Relaxed crystal structures

NiPtSb2 (P-3m1), relaxed in r2SCAN:
{"group": "P-3m1", "cell": {"a": 4.063, "c": 5.306}, "sites": [["Ni", "1a", 0, 0, 0], ["Pt", "1b", 0, 0, 0.5], ["Sb", "2d", "1/3", "2/3", 0.231]]}

NiPtGa2 (Fm-3m), relaxed in r2SCAN:
{"group": "Fm-3m", "cell": {"a": 6.003}, "sites": [["Ni", "4a", 0, 0, 0], ["Pt", "4b", 0.5, 0.5, 0.5], ["Ga", "8c", 0.25, 0.25, 0.25]]}

NiAuSb2 (Pnnm), relaxed in r2SCAN:
{"group": "Pnnm", "cell": {"a": 5.342, "b": 7.467, "c": 4.136}, "sites": [["Ni", "2a", 0, 0, 0], ["Au", "2d", 0, 0.5, 0.5], ["Sb", "4g", 0.2873, 0.3395, 0]]}

NiCuSb2 (Pnnm), relaxed in r2SCAN:
{"group": "Pnnm", "cell": {"a": 5.079, "b": 7.065, "c": 4.048}, "sites": [["Ni", "2a", 0, 0, 0], ["Cu", "2d", 0, 0.5, 0.5], ["Sb", "4g", 0.2593, 0.3326, 0]]}

NiAgSb2 (P-3m1), relaxed in r2SCAN:
{"group": "P-3m1", "cell": {"a": 4.131, "c": 5.569}, "sites": [["Ni", "1a", 0, 0, 0], ["Ag", "1b", 0, 0, 0.5], ["Sb", "2d", "1/3", "2/3", 0.195]]}

NiPtSn2 (Pnnm), relaxed in r2SCAN:
{"group": "Pnnm", "cell": {"a": 5.233, "b": 6.991, "c": 4.106}, "sites": [["Ni", "2a", 0, 0, 0], ["Pt", "2d", 0, 0.5, 0.5], ["Sn", "4g", 0.2641, 0.34, 0]]}

NiPtSn2 (P-6m2), relaxed in r2SCAN:
{"group": "P-6m2", "cell": {"a": 4.047, "c": 10.5}, "sites": [["Ni", "2g", 0, 0, 0.1169], ["Pt", "2g", 0, 0, 0.3659], ["Sn", "1c", "1/3", "2/3", 0], ["Sn", "1d", "1/3", "2/3", 0.5], ["Sn", "2i", "2/3", "1/3", 0.2301]]}
